Relaxed structures from a DFT study of interstitial Si at the Si core of the Frank partial of vacancy type in SiC (P63mc)

They can include metastable forms and reference structures, such as a clean host or a free molecule. Learned potentials proposed many of the starting structures, and made any amorphous part.

The defect in the dipole's cell (C360Si361), relaxed in r2SCAN:
721
Lattice="15.9459 -19.0004 0.0069 16.0182 19.0004 0.1043 0 0 12.3107" pbc="T T T"
Si 19.476 -8.431 0.047
C 14.193 -6.491 0.047
Si 24.803 -8.036 0.065
C 19.481 -6.545 0.066
Si 15.978 -5.931 0.064
Si 21.236 -5.862 0.072
Si 26.553 -5.304 0.088
C 16.02 -4.061 0.097
C 21.246 -4.001 0.086
C 10.705 -3.711 0.064
Si 17.781 -3.437 0.102
C 26.556 -3.404 0.111
Si 12.543 -3.338 0.098
Si 22.984 -3.322 0.076
C 17.845 -1.563 0.138
C 23.022 -1.467 0.112
Si 16.109 -0.935 0.149
C 8.986 2.866 0.117
C 19.478 3.429 0.137
Si 10.729 3.748 0.149
Si 21.235 3.999 0.127
Si 16.02 4.059 0.142
C 10.688 5.606 0.113
Si 7.122 5.75 0.066
C 16.006 5.931 0.116
C 21.271 5.857 0.101
Si 12.456 6.376 0.115
Si 17.766 6.574 0.107
C 7.131 7.658 0.065
C 12.47 8.253 0.095
C 17.769 8.465 0.088
Si 10.662 8.682 0.088
Si 15.994 9.078 0.089
C 10.668 10.563 0.073
C 12.68 -1.513 0.177
Si 10.972 -0.87 0.228
Si 21.269 -0.911 0.159
C 16.103 0.931 0.178
C 21.278 0.931 0.225
Si 14.371 1.551 0.197
Si 19.519 1.56 0.189
C 14.282 3.411 0.154
C 11.034 0.918 0.287
Si 9.216 1.025 0.394
Si 6.361 0.229 1.225
C 7.999 -3.321 1.407
Si 4.466 -2.307 1.423
C 4.505 -0.357 1.351
Si 0.828 0.323 1.448
C 16.803 -16.751 1.48
C 18.628 -14.197 1.524
C 13.244 -14.039 1.508
Si 15.042 -13.487 1.519
Si 20.414 -13.514 1.549
C 15.047 -11.57 1.545
C 9.733 -11.105 1.521
Si 13.29 -10.824 1.539
C 7.947 -8.391 1.502
Si 11.514 -8.152 1.539
C 6.168 -5.677 1.478
Si 7.972 -5.227 1.463
C 2.64 -2.903 1.453
Si 24.215 -1.122 1.543
C 25.321 0.409 1.456
Si 27.261 0.514 1.544
C 6.354 2.287 1.481
Si 2.679 2.881 1.475
C 20.407 -11.583 1.574
Si 18.613 -10.993 1.563
C 18.601 -9.094 1.58
C 13.267 -8.933 1.555
C 23.928 -8.743 1.603
Si 16.831 -8.457 1.576
Si 22.121 -8.302 1.597
C 16.842 -6.568 1.6
C 22.12 -6.435 1.609
C 11.517 -6.27 1.555
Si 18.608 -5.937 1.609
Si 13.336 -5.835 1.589
Si 23.871 -5.715 1.609
C 18.638 -4.064 1.633
C 13.39 -3.986 1.632
C 23.844 -3.901 1.608
Si 15.172 -3.42 1.642
Si 20.386 -3.403 1.636
Si 9.815 -3.013 1.606
Si 25.502 -2.995 1.595
C 29.144 -2.942 1.599
C 30.958 -0.308 1.581
C 27.388 2.515 1.584
Si 29.21 3.026 1.591
Si 8.038 3.31 1.631
Si 23.89 3.778 1.585
C 8.031 5.221 1.617
C 23.939 5.631 1.59
C 18.636 5.934 1.648
Si 25.758 5.997 1.609
Si 9.777 6.099 1.644
Si 20.412 6.511 1.636
C 9.799 7.982 1.629
Si 7.985 8.378 1.607
C 15.126 8.421 1.631
C 20.418 8.392 1.619
Si 23.996 8.718 1.609
Si 13.334 8.938 1.631
Si 18.656 9.078 1.622
C 13.329 10.834 1.613
C 18.646 10.976 1.607
Si 11.522 11.286 1.617
Si 22.206 11.413 1.602
Si 16.864 11.632 1.607
C 11.518 13.191 1.619
C 16.85 13.554 1.592
Si 13.235 14.079 1.601
Si 18.647 14.172 1.582
Si 15.004 16.751 1.579
C 15.259 -1.556 1.686
C 20.44 -1.54 1.688
Si 13.534 -0.916 1.714
Si 18.693 -0.936 1.686
C 13.552 0.925 1.745
C 18.68 0.93 1.717
Si 16.941 1.565 1.71
C 11.672 3.322 1.699
C 16.884 3.441 1.681
C 22.096 3.358 1.663
Si 13.401 3.991 1.688
Si 18.63 4.059 1.674
C 13.369 5.842 1.657
Si 15.122 6.537 1.651
C 9.943 -1.18 1.795
Si 11.816 1.508 1.8
Si 22.175 1.511 1.823
C 8.76 -0.07 2.042
C 7.284 -0.563 2.612
Si 7.184 -2.513 2.901
Si 3.584 0.305 2.926
Si 24.485 1.257 2.899
C 14.058 -16.694 3.022
Si 15.889 -16.098 3.024
Si 8.848 -7.853 3.041
C 8.832 -5.954 3.019
Si 5.318 -4.95 3.01
C 5.352 -3.006 2.971
C 1.746 -0.326 2.972
C 3.598 2.239 3.005
Si 5.412 2.91 3.029
C 15.923 -14.173 3.053
Si 17.721 -13.554 3.066
Si 12.387 -13.302 3.051
C 17.722 -11.635 3.095
C 12.387 -11.388 3.073
Si 15.947 -10.97 3.089
Si 21.268 -10.882 3.123
Si 10.639 -10.574 3.063
C 15.937 -9.074 3.108
C 21.255 -8.994 3.13
C 10.601 -8.683 3.072
Si 14.179 -8.369 3.101
Si 19.475 -8.432 3.126
Si 24.804 -8.041 3.146
C 14.193 -6.491 3.125
C 19.481 -6.544 3.145
C 24.806 -6.171 3.147
Si 15.978 -5.932 3.142
Si 21.237 -5.863 3.15
Si 10.659 -5.575 3.094
Si 26.529 -5.269 3.147
C 10.705 -3.711 3.141
Si 22.991 -3.319 3.145
C 26.496 -3.332 3.143
Si 28.176 -2.339 3.126
C 23.154 -1.42 3.122
C 28.099 -0.277 3.096
Si 29.995 0.352 3.105
C 24.704 3.081 3.111
Si 26.552 3.317 3.13
C 5.389 4.874 3.081
C 26.606 5.24 3.144
Si 7.121 5.749 3.144
Si 23.075 6.322 3.138
C 7.13 7.657 3.143
C 23.079 8.198 3.145
C 21.309 10.845 3.143
C 15.98 10.98 3.15
Si 14.182 11.549 3.15
Si 19.544 11.585 3.142
C 14.161 13.489 3.139
C 19.536 13.504 3.124
Si 15.942 14.184 3.131
C 15.924 16.113 3.116
Si 17.745 16.749 3.097
C 16.022 -4.062 3.174
C 21.249 -3.996 3.166
Si 17.783 -3.439 3.178
Si 12.541 -3.339 3.175
C 17.844 -1.566 3.215
Si 16.109 -0.936 3.226
Si 21.346 -0.912 3.211
C 16.106 0.929 3.247
C 8.986 2.866 3.195
C 14.283 3.41 3.23
C 19.485 3.423 3.211
Si 10.728 3.747 3.226
Si 21.245 3.988 3.2
Si 16.02 4.058 3.216
C 10.688 5.606 3.191
C 21.274 5.85 3.172
C 16.005 5.931 3.192
Si 12.456 6.375 3.192
Si 17.765 6.573 3.183
C 12.47 8.253 3.173
C 17.769 8.465 3.164
Si 10.662 8.679 3.167
Si 21.324 8.955 3.153
Si 15.993 9.078 3.166
C 10.667 10.558 3.152
C 12.677 -1.513 3.253
Si 10.97 -0.87 3.305
C 21.262 0.919 3.322
Si 14.372 1.551 3.27
Si 19.525 1.552 3.263
C 11.032 0.918 3.363
Si 9.215 1.025 3.471
Si 6.363 0.228 4.302
C 4.509 -0.358 4.427
Si 7.972 -5.227 4.541
C 7.999 -3.321 4.485
C 2.643 -2.905 4.53
Si 4.468 -2.307 4.5
Si 0.81 0.322 4.518
C 25.269 0.451 4.491
C 16.796 -16.754 4.557
C 18.625 -14.199 4.601
C 13.239 -14.042 4.586
Si 15.037 -13.49 4.596
Si 20.413 -13.516 4.627
C 15.045 -11.572 4.622
C 9.732 -11.104 4.598
Si 18.612 -10.995 4.641
Si 13.288 -10.826 4.616
C 13.266 -8.934 4.633
C 7.947 -8.391 4.579
Si 11.514 -8.152 4.617
C 11.517 -6.27 4.633
C 6.168 -5.677 4.556
Si 24.221 -1.105 4.647
C 30.913 -0.31 4.642
Si 27.196 0.522 4.607
C 6.355 2.286 4.558
Si 2.676 2.879 4.552
C 20.406 -11.586 4.653
C 18.6 -9.095 4.658
C 23.927 -8.746 4.682
Si 16.831 -8.457 4.654
Si 22.121 -8.304 4.674
C 16.842 -6.568 4.678
C 22.119 -6.435 4.687
Si 18.608 -5.936 4.687
Si 13.335 -5.835 4.666
Si 23.869 -5.711 4.685
C 18.639 -4.063 4.711
C 13.389 -3.987 4.709
C 23.842 -3.891 4.686
Si 15.17 -3.42 4.717
Si 20.39 -3.403 4.712
Si 9.815 -3.013 4.684
Si 25.497 -2.974 4.687
C 29.12 -2.936 4.669
C 20.475 -1.543 4.739
Si 18.71 -0.938 4.749
C 27.373 2.514 4.66
Si 29.196 3.021 4.668
Si 8.038 3.31 4.708
C 22.081 3.363 4.746
Si 23.872 3.794 4.659
Si 18.628 4.059 4.745
C 8.032 5.22 4.695
C 23.931 5.642 4.669
C 13.368 5.842 4.734
C 18.635 5.935 4.722
Si 25.754 5.997 4.685
Si 9.777 6.098 4.722
Si 15.121 6.538 4.727
Si 20.41 6.513 4.706
C 9.799 7.98 4.706
Si 7.985 8.376 4.685
C 15.124 8.424 4.708
C 20.417 8.394 4.693
Si 23.995 8.719 4.686
Si 13.33 8.941 4.708
Si 18.656 9.079 4.698
C 13.323 10.841 4.69
C 18.647 10.976 4.684
Si 11.515 11.299 4.687
Si 22.206 11.414 4.68
Si 16.865 11.631 4.685
C 11.502 13.217 4.68
C 16.853 13.552 4.669
Si 13.227 14.086 4.673
Si 18.649 14.171 4.659
Si 14.986 16.751 4.651
C 15.251 -1.556 4.757
Si 13.53 -0.916 4.788
C 13.549 0.926 4.817
C 18.668 0.927 4.786
Si 16.934 1.563 4.782
C 11.671 3.322 4.776
C 16.882 3.44 4.755
Si 13.4 3.991 4.764
C 9.944 -1.18 4.874
Si 11.814 1.508 4.875
Si 22.147 1.515 4.906
C 8.761 -0.07 5.121
C 7.285 -0.562 5.69
C 5.353 -3.006 6.049
Si 7.184 -2.513 5.979
C 1.748 -0.326 6.036
Si 3.585 0.305 5.997
Si 24.45 1.267 5.963
C 14.051 -16.695 6.098
Si 15.886 -16.099 6.101
C 15.921 -14.173 6.131
Si 17.72 -13.555 6.144
Si 12.383 -13.303 6.129
Si 10.638 -10.575 6.141
C 10.601 -8.683 6.15
Si 8.848 -7.854 6.119
C 8.832 -5.955 6.098
Si 5.318 -4.95 6.088
C 3.599 2.239 6.081
Si 5.412 2.91 6.106
C 17.721 -11.636 6.173
C 12.385 -11.389 6.151
Si 15.946 -10.97 6.166
Si 21.268 -10.882 6.2
C 15.937 -9.075 6.186
C 21.255 -8.994 6.208
Si 14.178 -8.369 6.178
Si 19.475 -8.433 6.203
Si 24.803 -8.041 6.223
C 14.192 -6.492 6.203
C 19.48 -6.545 6.224
C 24.805 -6.171 6.222
Si 15.977 -5.932 6.219
Si 21.236 -5.864 6.228
Si 10.659 -5.576 6.172
Si 26.526 -5.266 6.225
C 21.247 -3.999 6.245
C 10.705 -3.711 6.219
Si 22.987 -3.315 6.225
C 26.489 -3.33 6.231
Si 28.164 -2.333 6.206
C 23.144 -1.417 6.213
C 28.056 -0.272 6.171
Si 29.978 0.353 6.179
C 24.687 3.089 6.18
Si 26.538 3.317 6.202
C 5.389 4.874 6.159
C 26.601 5.24 6.222
Si 7.122 5.749 6.222
C 21.266 5.863 6.245
Si 23.069 6.331 6.215
C 7.13 7.657 6.221
C 23.077 8.204 6.223
C 17.769 8.466 6.24
Si 10.662 8.679 6.242
Si 21.322 8.957 6.229
Si 15.993 9.078 6.243
C 10.667 10.558 6.223
C 21.308 10.847 6.22
C 15.98 10.98 6.226
Si 14.182 11.55 6.225
Si 19.543 11.586 6.22
C 14.161 13.49 6.209
C 19.535 13.505 6.202
Si 15.941 14.184 6.203
C 15.923 16.112 6.184
Si 17.745 16.748 6.169
C 16.019 -4.062 6.251
Si 17.779 -3.44 6.252
Si 12.542 -3.338 6.253
C 17.832 -1.568 6.271
C 12.679 -1.513 6.332
Si 16.101 -0.935 6.292
Si 21.335 -0.914 6.283
C 16.091 0.93 6.316
Si 14.364 1.552 6.343
Si 19.494 1.555 6.33
C 8.987 2.866 6.272
C 14.28 3.411 6.306
C 19.471 3.428 6.286
Si 10.729 3.747 6.304
Si 21.225 4.006 6.271
Si 16.017 4.06 6.29
C 10.688 5.606 6.269
C 16.005 5.932 6.267
Si 12.457 6.375 6.269
Si 17.765 6.575 6.257
C 12.47 8.252 6.251
Si 10.971 -0.869 6.383
C 11.035 0.919 6.441
C 21.223 0.918 6.387
Si 9.216 1.025 6.549
Si 6.362 0.229 7.379
C 4.505 -0.357 7.504
C 16.804 -16.751 7.63
C 6.168 -5.677 7.634
Si 7.972 -5.227 7.619
C 7.999 -3.321 7.563
C 2.64 -2.904 7.606
Si 4.467 -2.307 7.577
Si 0.828 0.323 7.581
C 25.206 0.468 7.611
C 6.355 2.287 7.636
Si 2.68 2.881 7.628
C 18.628 -14.197 7.678
C 13.238 -14.041 7.664
Si 15.038 -13.489 7.673
Si 20.414 -13.514 7.705
C 15.045 -11.571 7.7
C 20.407 -11.583 7.732
C 9.732 -11.105 7.677
Si 18.613 -10.993 7.718
Si 13.287 -10.827 7.694
C 18.601 -9.094 7.736
C 13.266 -8.935 7.71
Si 16.83 -8.458 7.731
C 7.947 -8.392 7.658
Si 11.513 -8.152 7.695
C 11.517 -6.27 7.711
Si 13.335 -5.835 7.744
C 29.137 -2.936 7.735
C 30.958 -0.307 7.692
Si 27.191 0.54 7.711
C 27.368 2.517 7.735
Si 29.197 3.023 7.744
Si 23.857 3.808 7.726
C 23.926 5.651 7.745
C 11.516 13.193 7.74
C 16.85 13.554 7.745
Si 13.232 14.083 7.744
Si 18.647 14.172 7.736
Si 15 16.753 7.719
C 23.928 -8.744 7.761
Si 22.121 -8.303 7.752
C 16.84 -6.569 7.755
C 22.119 -6.436 7.765
Si 18.605 -5.939 7.765
Si 23.868 -5.714 7.759
C 18.63 -4.068 7.789
C 13.39 -3.986 7.787
C 23.84 -3.9 7.762
Si 15.172 -3.419 7.795
Si 20.376 -3.409 7.784
Si 9.816 -3.013 7.762
Si 25.492 -2.986 7.785
C 15.259 -1.554 7.837
C 20.406 -1.55 7.779
Si 24.198 -1.109 7.766
Si 18.668 -0.934 7.807
C 18.626 0.931 7.847
Si 8.039 3.31 7.786
C 16.872 3.444 7.831
C 22.056 3.395 7.812
Si 13.401 3.991 7.842
Si 18.617 4.066 7.82
C 8.032 5.221 7.773
C 13.369 5.842 7.812
C 18.632 5.939 7.798
Si 25.751 5.996 7.764
Si 9.778 6.099 7.8
Si 15.123 6.537 7.805
Si 20.407 6.518 7.785
C 9.8 7.982 7.783
Si 7.985 8.377 7.762
C 15.127 8.421 7.786
C 20.417 8.397 7.772
Si 23.995 8.717 7.766
Si 13.334 8.938 7.785
Si 18.655 9.08 7.776
C 13.329 10.834 7.767
C 18.646 10.977 7.762
Si 11.521 11.288 7.756
Si 22.205 11.413 7.758
Si 16.863 11.632 7.762
Si 13.534 -0.915 7.867
C 13.553 0.927 7.898
Si 22.065 1.546 7.939
Si 16.909 1.567 7.851
C 11.672 3.322 7.855
C 9.945 -1.18 7.952
Si 11.816 1.508 7.955
C 8.761 -0.07 8.199
C 7.284 -0.562 8.767
Si 24.237 1.328 8.977
C 5.352 -3.005 9.127
Si 7.184 -2.513 9.057
C 1.746 -0.324 9.116
Si 3.584 0.306 9.077
C 14.079 -16.68 9.169
Si 15.902 -16.088 9.176
C 15.929 -14.166 9.207
Si 17.725 -13.55 9.22
Si 12.383 -13.304 9.206
C 12.385 -11.39 9.229
Si 15.947 -10.969 9.243
Si 10.637 -10.576 9.219
C 10.601 -8.684 9.228
Si 8.848 -7.854 9.197
C 8.833 -5.954 9.175
Si 10.66 -5.575 9.249
Si 5.318 -4.949 9.166
C 22.964 -1.472 9.205
C 28.24 -0.225 9.197
Si 30.065 0.368 9.222
C 3.6 2.24 9.158
Si 5.413 2.91 9.184
C 24.686 3.098 9.238
C 5.39 4.875 9.236
Si 17.745 16.751 9.247
C 17.724 -11.633 9.25
Si 21.27 -10.878 9.28
C 15.937 -9.074 9.263
C 21.257 -8.987 9.289
Si 14.178 -8.368 9.255
Si 19.475 -8.433 9.282
Si 24.802 -8.038 9.303
C 14.192 -6.491 9.28
C 19.479 -6.547 9.303
C 24.809 -6.165 9.3
Si 15.977 -5.931 9.297
Si 21.233 -5.864 9.306
Si 26.546 -5.304 9.284
C 16.019 -4.061 9.329
C 21.239 -4.005 9.324
C 10.706 -3.711 9.297
Si 17.779 -3.437 9.333
C 26.538 -3.403 9.27
Si 12.543 -3.338 9.331
Si 22.973 -3.321 9.289
Si 28.201 -2.336 9.276
Si 21.216 -0.913 9.31
Si 26.531 3.308 9.266
Si 21.214 4.018 9.347
C 26.602 5.233 9.302
C 10.688 5.606 9.346
Si 7.122 5.75 9.299
C 16.006 5.932 9.348
C 21.263 5.869 9.327
Si 23.071 6.321 9.301
Si 12.457 6.375 9.348
Si 17.766 6.575 9.338
C 7.131 7.658 9.299
C 23.078 8.198 9.305
C 12.471 8.253 9.328
C 17.77 8.466 9.32
Si 10.662 8.682 9.32
Si 21.322 8.954 9.31
Si 15.994 9.078 9.322
C 10.668 10.563 9.301
C 21.308 10.845 9.299
C 15.98 10.98 9.304
Si 14.181 11.548 9.302
Si 19.543 11.585 9.298
C 14.158 13.49 9.288
C 19.534 13.505 9.279
Si 15.94 14.186 9.282
C 15.923 16.116 9.263
C 17.842 -1.562 9.361
C 12.681 -1.512 9.41
Si 16.106 -0.933 9.378
C 16.1 0.933 9.406
C 21.129 0.926 9.411
Si 14.369 1.552 9.428
Si 19.438 1.565 9.386
C 8.987 2.866 9.35
C 14.281 3.411 9.386
C 19.457 3.436 9.362
Si 10.729 3.748 9.382
Si 16.017 4.06 9.372
Si 10.973 -0.87 9.461
C 11.035 0.919 9.52
Si 9.217 1.025 9.627
Si 6.362 0.229 10.457
C 7.999 -3.321 10.64
Si 25.773 -0.767 10.552
C 4.505 -0.357 10.583
C 16.807 -16.748 10.71
C 13.246 -14.035 10.741
C 7.947 -8.392 10.736
C 6.168 -5.677 10.711
Si 7.972 -5.227 10.696
C 2.64 -2.903 10.685
Si 4.466 -2.306 10.655
Si 0.827 0.326 10.67
C 6.355 2.287 10.714
Si 2.682 2.882 10.707
C 18.629 -14.195 10.756
Si 15.046 -13.484 10.75
Si 20.415 -13.513 10.782
C 15.048 -11.568 10.777
C 20.407 -11.583 10.808
C 9.73 -11.11 10.754
Si 18.613 -10.993 10.796
Si 13.289 -10.824 10.77
C 18.6 -9.094 10.814
C 13.267 -8.933 10.787
C 23.931 -8.744 10.838
Si 16.83 -8.457 10.809
Si 22.131 -8.287 10.83
Si 11.514 -8.152 10.772
C 16.84 -6.568 10.833
C 22.141 -6.406 10.842
C 11.517 -6.269 10.788
Si 18.605 -5.936 10.842
Si 13.336 -5.835 10.821
Si 23.901 -5.657 10.838
C 23.912 -3.789 10.839
Si 9.816 -3.013 10.839
C 29.139 -2.938 10.821
Si 23.631 -0.878 10.791
C 30.951 -0.3 10.792
Si 27.506 0.554 10.799
C 23.646 0.927 10.752
C 27.39 2.526 10.811
Si 29.229 3.037 10.817
Si 23.867 3.759 10.816
C 23.929 5.619 10.834
Si 25.75 5.99 10.841
Si 7.985 8.378 10.84
Si 23.995 8.718 10.844
C 13.328 10.835 10.845
C 18.646 10.976 10.84
Si 11.521 11.289 10.841
Si 22.205 11.413 10.836
Si 16.863 11.632 10.84
C 11.511 13.198 10.833
C 16.849 13.554 10.824
Si 13.232 14.08 10.827
Si 18.646 14.172 10.814
Si 15.003 16.758 10.803
C 18.632 -4.063 10.867
C 13.391 -3.985 10.865
Si 15.172 -3.419 10.874
Si 20.379 -3.404 10.867
Si 25.67 -2.995 10.865
C 15.26 -1.554 10.918
C 20.437 -1.538 10.898
Si 13.535 -0.915 10.947
Si 18.685 -0.931 10.909
Si 16.927 1.566 10.948
Si 21.97 1.558 10.933
Si 8.039 3.31 10.864
C 11.672 3.322 10.933
C 16.877 3.442 10.915
C 22.051 3.388 10.886
Si 13.401 3.991 10.922
Si 18.622 4.063 10.906
C 8.032 5.221 10.85
C 13.369 5.842 10.891
C 18.634 5.937 10.882
Si 9.778 6.1 10.877
Si 15.123 6.537 10.884
Si 20.409 6.514 10.87
C 9.8 7.983 10.861
C 15.126 8.422 10.865
C 20.417 8.394 10.853
Si 13.333 8.938 10.863
Si 18.656 9.079 10.856
C 9.945 -1.18 11.029
C 13.553 0.926 10.979
C 18.659 0.936 10.954
Si 11.817 1.508 11.033
C 8.761 -0.07 11.276
C 7.284 -0.562 11.845
Si 7.183 -2.513 12.135
Si 5.317 -4.949 12.243
C 5.351 -3.005 12.204
C 1.746 -0.323 12.201
Si 3.584 0.307 12.157
Si 24.799 1.211 12.156
C 3.6 2.24 12.237
C 14.075 -16.686 12.253
Si 15.901 -16.09 12.256
C 15.928 -14.167 12.286
Si 17.725 -13.551 12.299
Si 12.394 -13.295 12.284
C 17.724 -11.633 12.328
C 12.389 -11.385 12.306
Si 15.948 -10.968 12.322
Si 10.638 -10.576 12.295
C 15.937 -9.074 12.341
C 10.601 -8.684 12.304
Si 14.179 -8.368 12.333
Si 8.848 -7.854 12.274
C 8.833 -5.954 12.253
Si 10.66 -5.575 12.327
Si 5.413 2.91 12.262
C 24.732 3.054 12.347
C 5.39 4.875 12.314
C 15.923 16.116 12.345
Si 17.746 16.751 12.328
Si 21.27 -10.878 12.354
C 21.258 -8.986 12.36
C 24.811 -6.162 12.377
Si 28.21 -2.346 12.368
C 28.23 -0.257 12.376
Si 30.06 0.357 12.36
Si 26.573 3.338 12.369
C 26.615 5.248 12.377
Si 23.075 6.32 12.375
C 23.079 8.197 12.381
Si 21.324 8.954 12.388
C 21.308 10.845 12.377
C 15.98 10.98 12.383
Si 14.182 11.548 12.382
Si 19.543 11.585 12.376
C 14.159 13.489 12.369
C 19.534 13.505 12.357
Si 15.94 14.186 12.361
